Relaxed structures from a DFT study of Fe on Ga's site at the threading screw (c-type) dislocation in GaN (P63mc)

They can include metastable forms and reference structures, such as a clean host or a free molecule. Learned potentials proposed many of the starting structures, and made any amorphous part.

The defect in the dipole's cell (FeGa335N336, charge +1, net moment 4 μB), relaxed in r2SCAN:
672
Lattice="17.5781 -19.2567 2.5678 20.6375 19.2567 -2.5087 0 0 10.3674" pbc="T T T"
N 15.377 13.292 -1.379
N 16.967 10.531 -1.335
N 23.312 10.561 -1.305
N 24.889 13.331 -1.293
N 20.137 10.551 -1.242
N 18.539 13.314 -1.182
N 21.714 13.325 -1.159
N 23.282 16.095 -0.989
Ga 13.751 8.69 -0.916
Ga 26.521 8.733 -0.891
N 20.103 16.087 -0.941
Ga 15.347 11.441 -0.793
Ga 15.349 5.944 -0.661
Ga 24.932 5.982 -0.682
Ga 16.944 8.697 -0.683
Ga 23.332 8.726 -0.67
Ga 24.922 11.479 -0.734
Ga 20.138 8.715 -0.599
Ga 18.535 11.457 -0.615
Ga 21.729 11.47 -0.597
Ga 16.93 14.205 -0.561
Ga 18.548 5.959 -0.513
Ga 21.741 5.974 -0.517
Ga 20.122 14.213 -0.455
Ga 23.316 14.224 -0.509
Ga 23.344 3.236 -0.353
N 4.243 3.239 -0.251
Ga 16.961 3.209 -0.332
Ga 20.156 3.22 -0.285
Ga 18.509 16.957 -0.229
Ga 21.696 16.966 -0.221
Ga 12.199 0.461 0.016
Ga 15.391 0.466 -0.013
Ga 18.582 0.469 -0.002
Ga 21.768 0.479 0.004
N 32.812 3.233 0.016
N 7.492 3.227 0.057
N 9.261 0.387 0.231
Ga 2.628 2.288 0.233
Ga 23.392 -2.267 0.378
Ga 5.824 2.285 0.352
Ga 34.456 2.274 0.401
N 28.259 -3.187 0.497
Ga 13.826 -2.281 0.477
N 9.052 5.946 0.5
N 31.231 5.977 0.478
Ga 26.583 -2.256 0.629
N 29.584 3.239 0.649
Ga 31.263 2.328 0.713
N 10.62 8.699 0.696
N 29.655 8.737 0.733
Ga 24.982 -5.024 0.783
N 8.944 -3.142 0.772
N 10.74 3.21 0.804
N 7.425 -5.921 0.916
Ga 12.242 -5.018 0.904
Ga 10.632 -2.241 0.933
Ga 9.05 2.383 0.869
Ga 7.393 5.028 0.871
Ga 32.878 5.044 0.858
N 28.064 5.975 0.927
N 12.224 5.94 0.97
N 13.794 8.693 1.04
Ga 10.649 -7.763 1.138
Ga 26.565 -7.794 1.083
Ga 8.985 7.772 1.149
N 26.484 8.736 1.064
Ga 28.149 -5.021 1.198
N 31.386 -3.193 1.17
N 15.389 11.439 1.16
N 24.895 11.499 1.221
N 5.806 -3.161 1.313
N 26.519 3.166 1.331
Ga 29.711 5.051 1.319
N 15.377 5.917 1.296
N 24.912 5.951 1.273
N 16.967 8.685 1.271
N 23.316 8.72 1.284
N 18.55 11.466 1.339
Ga 9.059 -4.979 1.359
N 13.805 3.134 1.434
Ga 10.584 5.019 1.388
N 18.559 5.93 1.442
N 21.739 5.944 1.438
N 20.141 8.706 1.355
N 21.723 11.481 1.357
N 16.968 14.228 1.393
N 23.301 14.255 1.446
Ga 7.475 -7.764 1.495
Ga 29.738 -7.804 1.451
N 34.507 -3.169 1.534
Ga 12.164 7.78 1.536
Ga 28.113 7.816 1.543
N 20.13 14.239 1.499
Ga 29.75 -2.242 1.553
N 28.314 0.356 1.642
N 16.98 3.163 1.625
N 23.349 3.178 1.604
Ga 31.326 -5.06 1.704
N 7.158 -0.368 1.661
N 20.166 3.175 1.671
Ga 13.756 10.528 1.651
Ga 26.52 10.573 1.713
N 18.533 16.995 1.725
N 21.701 17.003 1.734
Ga 5.871 -5.027 1.782
N 4.155 -0.389 1.806
Ga 28.15 2.299 1.839
Ga 26.537 5.057 1.81
Ga 15.349 7.777 1.839
Ga 24.932 7.811 1.843
Ga 7.391 -2.25 1.885
N 1.01 -0.408 1.857
N 32.861 -0.38 1.891
N 36.05 -0.409 1.931
N 15.419 0.393 1.943
N 25.006 0.404 1.928
Ga 13.754 5.023 1.865
Ga 16.951 10.522 1.896
Ga 23.332 10.561 1.924
Ga 15.367 13.249 1.852
Ga 24.923 13.322 1.935
N 29.579 -0.292 2.02
N 12.253 0.288 1.971
N 18.6 0.416 1.954
N 21.792 0.422 1.96
Ga 12.232 2.217 2.049
Ga 18.547 7.787 1.995
Ga 21.74 7.803 1.997
Ga 20.139 10.546 1.988
Ga 18.538 13.286 2.047
Ga 16.954 5.038 2.093
Ga 23.344 5.057 2.076
Ga 21.728 13.303 2.07
Ga 4.242 -2.278 2.187
Ga 32.898 -2.305 2.177
N 2.613 2.351 2.189
Ga 20.151 5.048 2.157
Ga 23.314 16.059 2.237
N 15.389 -16.027 2.313
N 18.602 -16.023 2.253
N 17.021 -2.336 2.272
N 20.215 -2.327 2.255
N 23.42 -2.326 2.335
Ga 8.803 0.343 2.307
Ga 15.385 2.286 2.312
Ga 24.951 2.308 2.267
N 5.801 2.38 2.302
Ga 20.119 16.042 2.287
N 13.838 -2.361 2.429
Ga 18.57 2.298 2.39
Ga 21.76 2.306 2.386
N 34.436 2.342 2.359
N 16.999 -13.288 2.504
N 20.209 -13.285 2.51
N 18.616 -5.07 2.48
N 21.815 -5.064 2.529
N 18.608 -10.548 2.604
N 17.012 -7.811 2.627
N 20.214 -7.807 2.613
N 15.42 -5.078 2.579
N 26.653 -2.342 2.601
Ga 2.594 0.462 2.591
Ga 5.712 0.474 2.583
N 13.792 -13.282 2.656
N 23.424 -13.292 2.69
N 15.404 -10.548 2.683
N 21.815 -10.548 2.682
N 25.013 -5.054 2.738
Ga 13.848 -0.459 2.748
Ga 17.011 -0.453 2.693
Ga 20.191 -0.446 2.694
Ga 23.38 -0.437 2.715
Ga 26.578 -0.436 2.743
Ga 34.477 0.443 2.707
Ga 31.371 0.546 2.712
Ga 37.647 0.454 2.674
N 31.233 2.425 2.676
Ga 17.011 -16.973 2.808
N 13.812 -7.812 2.792
N 23.415 -7.803 2.753
N 8.964 2.27 2.825
N 7.421 5.059 2.825
N 32.848 5.084 2.813
N 25.016 -10.555 2.915
N 12.2 -10.531 2.909
N 12.231 -5.088 2.856
N 10.677 -2.42 2.893
N 26.602 -7.803 3.038
Ga 18.618 -3.201 2.972
Ga 21.803 -3.193 3.008
Ga 4.2 3.212 2.976
Ga 15.418 -14.221 3.13
Ga 18.606 -14.221 3.061
Ga 21.791 -14.222 3.146
N 10.608 -7.766 3.095
Ga 15.445 -3.208 3.062
Ga 10.717 -0.534 3.102
N 9.031 7.764 3.107
Ga 17.016 -11.468 3.236
Ga 20.201 -11.467 3.238
Ga 17.028 -5.959 3.199
Ga 20.208 -5.953 3.178
N 28.2 -5.069 3.156
Ga 24.997 -3.175 3.184
Ga 32.885 3.213 3.245
Ga 15.431 -8.714 3.339
Ga 18.613 -8.712 3.254
Ga 21.796 -8.71 3.32
Ga 23.389 -5.947 3.308
N 9.006 -4.988 3.32
Ga 7.376 3.177 3.269
N 10.628 4.969 3.35
N 29.635 5.038 3.279
Ga 13.83 -11.459 3.388
Ga 23.383 -11.472 3.401
N 29.785 -7.804 3.408
Ga 13.853 -5.969 3.38
Ga 12.301 -3.237 3.36
Ga 24.973 -8.718 3.538
N 7.43 -7.75 3.452
N 29.925 -2.487 3.493
N 12.205 7.75 3.494
N 28.068 7.8 3.499
Ga 12.239 -8.695 3.568
Ga 26.553 -5.962 3.609
N 13.789 10.527 3.607
Ga 10.652 -11.451 3.681
Ga 10.653 -5.927 3.722
N 31.41 -5.09 3.654
N 5.838 -4.977 3.74
Ga 28.189 -3.247 3.717
Ga 8.979 5.92 3.724
Ga 31.293 5.958 3.704
N 26.484 10.568 3.668
N 7.423 -2.17 3.844
N 27.972 2.24 3.79
N 13.799 4.984 3.822
N 26.47 5.036 3.765
N 15.379 7.762 3.794
N 24.898 7.801 3.798
N 16.962 10.536 3.849
N 15.368 13.306 3.805
Ga 9.062 -8.685 3.898
Ga 28.148 -8.723 3.872
Ga 29.637 3.222 3.888
N 18.555 7.779 3.948
Ga 10.572 8.692 3.923
N 20.135 10.554 3.942
N 23.31 10.563 3.879
N 24.888 13.332 3.891
Ga 29.745 -5.982 4.046
Ga 9.076 -3.161 3.976
N 12.244 2.176 3.994
Ga 10.566 3.135 3.997
N 16.972 5.01 4.047
N 23.312 5.036 4.03
N 21.727 7.794 3.951
Ga 29.701 8.729 3.961
N 18.534 13.319 4.003
N 21.712 13.327 4.025
Ga 7.474 -5.924 4.143
N 32.969 -2.268 4.126
N 4.245 -2.231 4.143
Ga 29.732 -0.712 4.128
N 20.146 5.026 4.11
N 24.882 2.277 4.219
Ga 12.155 5.926 4.197
Ga 28.106 5.982 4.157
N 20.099 16.089 4.244
N 23.28 16.096 4.195
N 15.388 2.246 4.266
N 18.566 2.264 4.344
N 21.736 2.273 4.34
Ga 13.75 8.693 4.268
Ga 26.519 8.735 4.293
Ga 31.38 -3.313 4.424
Ga 15.342 11.45 4.39
Ga 24.921 11.48 4.45
Ga 5.89 -3.172 4.538
N 2.634 0.501 4.544
N 5.841 0.535 4.516
Ga 15.347 5.946 4.523
Ga 24.924 5.988 4.501
Ga 16.942 8.7 4.501
Ga 23.329 8.729 4.514
N 16.983 -0.49 4.648
N 20.165 -0.483 4.648
N 37.658 0.491 4.628
Ga 26.508 3.252 4.557
Ga 20.135 8.717 4.585
Ga 18.532 11.461 4.569
Ga 21.727 11.472 4.587
Ga 16.923 14.211 4.623
N 13.779 -0.507 4.704
N 23.322 -0.481 4.669
N 26.408 -0.478 4.704
N 31.291 0.404 4.674
N 34.476 0.48 4.661
Ga 13.746 3.197 4.656
Ga 18.544 5.962 4.671
Ga 21.736 5.978 4.667
Ga 20.119 14.215 4.729
Ga 23.314 14.225 4.675
N 16.998 -16.917 4.765
Ga 34.514 -3.232 4.761
Ga 23.329 3.243 4.83
N 18.602 -3.226 4.927
Ga 7.502 -0.402 4.899
Ga 28.009 0.511 4.907
N 4.244 3.239 4.933
Ga 16.957 3.211 4.852
Ga 20.148 3.224 4.899
N 18.601 -14.175 5.015
N 15.394 -3.23 5.018
N 21.806 -3.224 4.964
Ga 4.251 -0.448 5.039
Ga 18.502 16.959 4.955
Ga 21.693 16.967 4.963
N 15.401 -14.18 5.085
N 21.799 -14.167 5.1
N 20.213 -5.964 5.132
N 25.013 -3.223 5.142
Ga 1.048 -0.46 5.086
Ga 32.883 -0.507 5.107
N 10.463 -0.405 5.084
N 17.004 -11.441 5.19
N 20.207 -11.439 5.191
N 18.609 -8.703 5.207
N 17.006 -5.965 5.153
Ga 36.076 -0.475 5.16
Ga 12.197 0.461 5.2
Ga 15.387 0.466 5.17
Ga 18.572 0.47 5.182
Ga 21.741 0.481 5.187
Ga 24.878 0.515 5.163
N 7.493 3.227 5.241
N 32.814 3.217 5.202
N 13.803 -11.438 5.343
N 15.404 -8.702 5.293
N 21.814 -8.706 5.274
N 13.795 -5.959 5.336
N 23.419 -5.967 5.264
N 12.166 -3.203 5.323
N 23.41 -11.451 5.355
N 9.261 0.387 5.415
Ga 2.629 2.288 5.417
Ga 15.418 -16.056 5.539
Ga 18.599 -16.049 5.481
N 12.197 -8.696 5.524
N 25.015 -8.721 5.494
Ga 17.008 -2.283 5.502
Ga 20.194 -2.279 5.482
Ga 5.825 2.285 5.536
N 10.607 -11.457 5.638
N 26.616 -5.962 5.568
Ga 23.377 -2.267 5.558
Ga 34.463 2.263 5.581
Ga 17.012 -13.3 5.733
Ga 20.193 -13.296 5.739
N 10.588 -5.93 5.682
Ga 18.61 -5.034 5.71
N 28.239 -3.176 5.678
Ga 13.825 -2.281 5.661
N 9.052 5.946 5.684
N 31.233 5.97 5.661
Ga 18.607 -10.543 5.834
N 28.197 -8.731 5.829
Ga 20.204 -7.789 5.843
Ga 15.426 -5.035 5.81
Ga 21.795 -5.032 5.758
Ga 26.548 -2.255 5.792
Ga 31.27 2.252 5.842
N 29.593 3.207 5.837
Ga 13.836 -13.292 5.885
Ga 23.376 -13.305 5.916
Ga 15.425 -10.541 5.913
Ga 21.792 -10.545 5.911
N 9.018 -8.694 5.855
Ga 17.019 -7.789 5.857
N 10.62 8.699 5.879
N 29.656 8.734 5.917
Ga 13.833 -7.785 6.022
Ga 23.388 -7.792 5.982
N 29.784 -5.957 6.002
Ga 24.972 -5.027 5.967
N 8.943 -3.142 5.956
N 10.74 3.21 5.988
Ga 32.876 5.03 6.041
Ga 24.977 -10.56 6.143
Ga 12.239 -10.536 6.136
N 7.425 -5.921 6.1
Ga 12.242 -5.018 6.088
Ga 10.631 -2.241 6.117
Ga 9.05 2.383 6.053
Ga 7.393 5.028 6.055
N 28.069 5.966 6.111
N 12.224 5.941 6.153
N 13.793 8.695 6.224
N 26.486 8.733 6.248
Ga 10.648 -7.763 6.322
Ga 26.563 -7.794 6.265
Ga 8.985 7.772 6.332
N 15.386 11.443 6.343
Ga 28.139 -5.016 6.377
N 31.345 -3.152 6.365
N 24.896 11.499 6.405
Ga 9.059 -4.979 6.543
N 5.805 -3.161 6.497
N 26.509 3.17 6.517
Ga 29.718 5.035 6.495
N 15.376 5.918 6.48
N 24.911 5.953 6.457
N 16.965 8.687 6.455
N 20.14 8.708 6.539
N 23.316 8.721 6.468
N 18.548 11.47 6.523
N 21.721 11.483 6.541
Ga 29.735 -7.8 6.635
N 13.804 3.134 6.617
Ga 10.584 5.019 6.572
N 18.557 5.932 6.626
N 21.737 5.946 6.622
N 16.96 14.237 6.578
N 23.3 14.255 6.63
Ga 7.474 -7.764 6.679
N 34.494 -3.161 6.721
Ga 29.687 -2.221 6.747
Ga 12.164 7.78 6.72
Ga 28.116 7.81 6.725
N 20.126 14.242 6.683
N 7.157 -0.368 6.844
N 16.979 3.163 6.809
N 23.344 3.181 6.788
Ga 13.754 10.53 6.835
Ga 31.314 -5.041 6.879
N 28.222 0.357 6.909
N 20.163 3.177 6.856
Ga 26.52 10.571 6.896
N 18.523 17 6.909
N 21.697 17.004 6.918
Ga 5.87 -5.027 6.966
N 1.008 -0.407 7.042
N 4.154 -0.389 6.99
Ga 28.145 2.306 7.004
Ga 13.754 5.024 7.049
Ga 26.536 5.058 6.991
Ga 15.349 7.778 7.022
Ga 24.932 7.812 7.027
Ga 15.363 13.252 7.036
Ga 7.391 -2.25 7.069
N 32.834 -0.361 7.086
N 36.042 -0.407 7.12
N 15.418 0.393 7.127
N 18.595 0.417 7.138
N 21.781 0.423 7.146
N 24.974 0.413 7.126
Ga 16.949 10.524 7.079
Ga 23.331 10.562 7.108
Ga 24.923 13.322 7.118
N 12.252 0.288 7.155
Ga 12.232 2.218 7.233
Ga 18.546 7.789 7.179
Ga 21.74 7.805 7.181
Ga 20.137 10.548 7.172
Ga 18.533 13.291 7.231
N 29.471 -0.297 7.291
Ga 16.954 5.039 7.277
Ga 20.15 5.05 7.341
Ga 23.342 5.059 7.26
Ga 21.726 13.305 7.254
N 18.604 -16.023 7.437
Ga 4.241 -2.278 7.371
N 20.21 -2.326 7.439
Ga 32.882 -2.286 7.357
N 2.614 2.351 7.373
Ga 23.312 16.06 7.421
N 15.392 -16.029 7.496
N 17.018 -2.336 7.456
N 23.408 -2.324 7.517
Ga 8.802 0.343 7.491
Ga 15.385 2.286 7.496
Ga 24.946 2.315 7.453
N 34.44 2.344 7.54
N 5.801 2.38 7.485
Ga 20.113 16.046 7.471
N 13.837 -2.361 7.612
Ga 18.569 2.299 7.574
Ga 21.758 2.307 7.57
N 16.999 -13.289 7.688
N 20.209 -13.286 7.694
N 18.614 -5.071 7.664
N 21.811 -5.065 7.713
N 13.79 -13.288 7.841
N 18.607 -10.549 7.788
N 17.01 -7.812 7.81
N 20.212 -7.808 7.797
N 15.419 -5.079 7.763
N 26.622 -2.346 7.769
Ga 2.592 0.462 7.775
Ga 5.711 0.474 7.767
N 31.236 2.403 7.846
N 23.423 -13.293 7.874
N 15.402 -10.55 7.867
N 21.814 -10.548 7.866
N 23.413 -7.804 7.937
N 25.005 -5.055 7.923
Ga 13.847 -0.459 7.932
Ga 17.009 -0.453 7.878
Ga 20.186 -0.446 7.879
Ga 23.369 -0.436 7.902
Ga 26.559 -0.438 7.899
Ga 34.459 0.447 7.886
Ga 31.286 0.529 7.874
Ga 37.642 0.454 7.858
Ga 17.014 -16.974 7.991
N 13.812 -7.813 7.976
N 12.23 -5.088 8.04
N 8.964 2.27 8.01
N 7.421 5.058 8.008
N 32.847 5.077 7.996
N 25.015 -10.556 8.099
N 12.2 -10.534 8.092
N 10.676 -2.421 8.077
Ga 18.606 -14.221 8.245
N 26.599 -7.806 8.221
Ga 15.443 -3.208 8.245
Ga 18.615 -3.201 8.156
Ga 21.797 -3.193 8.191
Ga 4.2 3.212 8.159
Ga 15.418 -14.224 8.313
Ga 21.791 -14.222 8.33
N 10.607 -7.767 8.279
N 28.187 -5.069 8.335
Ga 10.716 -0.534 8.286
N 9.031 7.763 8.29
Ga 17.016 -11.469 8.42
Ga 20.2 -11.467 8.422
Ga 18.612 -8.712 8.437
Ga 17.026 -5.96 8.383
Ga 20.206 -5.954 8.362
Ga 24.982 -3.176 8.366
Ga 32.883 3.202 8.42
Ga 15.43 -8.716 8.523
Ga 21.794 -8.711 8.504
Ga 23.384 -5.949 8.492
N 9.006 -4.988 8.504
Ga 12.3 -3.237 8.543
Ga 7.376 3.177 8.453
N 10.629 4.968 8.534
N 29.644 5.041 8.454
Ga 13.828 -11.463 8.571
Ga 23.383 -11.473 8.585
N 7.43 -7.751 8.636
N 29.782 -7.801 8.592
Ga 13.852 -5.97 8.563
Ga 24.971 -8.72 8.721
N 29.861 -2.491 8.7
N 12.206 7.748 8.678
N 28.071 7.798 8.682
Ga 12.238 -8.697 8.751
Ga 26.546 -5.967 8.792
N 31.403 -5.085 8.828
N 13.791 10.523 8.79
Ga 10.652 -11.456 8.864
Ga 10.652 -5.928 8.906
N 5.838 -4.978 8.924
Ga 28.133 -3.248 8.896
N 26.482 5.028 8.948
Ga 8.979 5.92 8.908
Ga 31.297 5.961 8.887
N 26.486 10.566 8.852
N 7.422 -2.17 9.028
N 28.021 2.241 8.966
N 13.8 4.983 9.006
N 15.38 7.76 8.978
N 24.902 7.796 8.982
Ga 9.062 -8.687 9.082
Ga 28.147 -8.723 9.056
Ga 29.676 3.231 9.063
N 18.557 7.776 9.132
N 21.73 7.791 9.134
Ga 10.572 8.69 9.107
Ga 29.703 8.729 9.144
Ga 29.737 -5.977 9.227
Ga 9.075 -3.161 9.16
N 12.245 2.176 9.178
Ga 10.567 3.134 9.181
N 16.974 5.009 9.231
N 23.319 5.031 9.214
Ga 7.473 -5.925 9.326
N 4.244 -2.231 9.327
N 32.946 -2.244 9.311
N 20.15 5.023 9.294
Ga 28.114 5.981 9.34
Fe 29.976 -0.802 9.438
N 15.391 2.246 9.45
N 24.909 2.274 9.405
Ga 12.156 5.925 9.38
N 18.572 2.263 9.528
N 21.749 2.271 9.524
Ga 31.373 -3.324 9.605
Ga 5.889 -3.172 9.721
N 2.629 0.501 9.728
N 5.84 0.534 9.699
Ga 26.531 3.249 9.744
N 16.989 -0.489 9.833
N 20.183 -0.481 9.834
N 34.448 0.492 9.842
N 37.647 0.492 9.812
Ga 13.748 3.196 9.84
N 16.999 -16.917 9.948
Ga 34.501 -3.221 9.944
N 13.782 -0.507 9.888
N 23.368 -0.478 9.858
N 26.532 -0.467 9.861
N 31.204 0.49 9.934
Ga 28.096 0.573 10.043
N 18.608 -3.225 10.111
N 21.818 -3.22 10.149
Ga 7.501 -0.402 10.083
N 18.601 -14.175 10.199
N 15.397 -3.229 10.202
Ga 4.248 -0.448 10.223
N 15.402 -14.18 10.268
N 21.799 -14.167 10.284
N 17.008 -5.965 10.337
N 20.216 -5.962 10.316
N 25.037 -3.21 10.33
Ga 1.042 -0.459 10.269
Ga 32.857 -0.482 10.3
Ga 36.061 -0.47 10.341
N 10.463 -0.404 10.268
Ga 24.946 0.504 10.332
N 17.005 -11.441 10.374
N 20.208 -11.438 10.375
N 18.61 -8.702 10.391
N 23.424 -5.962 10.449
N 23.41 -11.451 10.539
N 13.803 -11.44 10.526
N 15.404 -8.702 10.477
N 21.816 -8.704 10.458
N 13.796 -5.958 10.52
N 12.167 -3.202 10.507
Ga 15.418 -16.056 10.723
Ga 18.599 -16.049 10.665
N 12.198 -8.696 10.708
N 25.016 -8.721 10.678
Ga 17.012 -2.283 10.685
Ga 20.202 -2.279 10.666
N 10.609 -11.455 10.82
N 26.622 -5.963 10.752
Ga 17.013 -13.299 10.917
Ga 20.194 -13.296 10.923
N 10.589 -5.93 10.866
Ga 18.613 -5.034 10.893
Ga 21.8 -5.03 10.943
Ga 18.608 -10.543 11.018
N 9.018 -8.694 11.038
N 28.197 -8.733 11.013
Ga 17.019 -7.788 11.041
Ga 20.205 -7.787 11.027
Ga 15.427 -5.035 10.994
Ga 13.835 -13.295 11.066
Ga 23.376 -13.305 11.1
Ga 15.425 -10.542 11.096
Ga 21.793 -10.544 11.095
Ga 13.833 -7.785 11.206
Ga 23.39 -7.79 11.166
N 29.791 -5.964 11.184
Ga 24.978 -10.56 11.327
Ga 12.241 -10.535 11.32
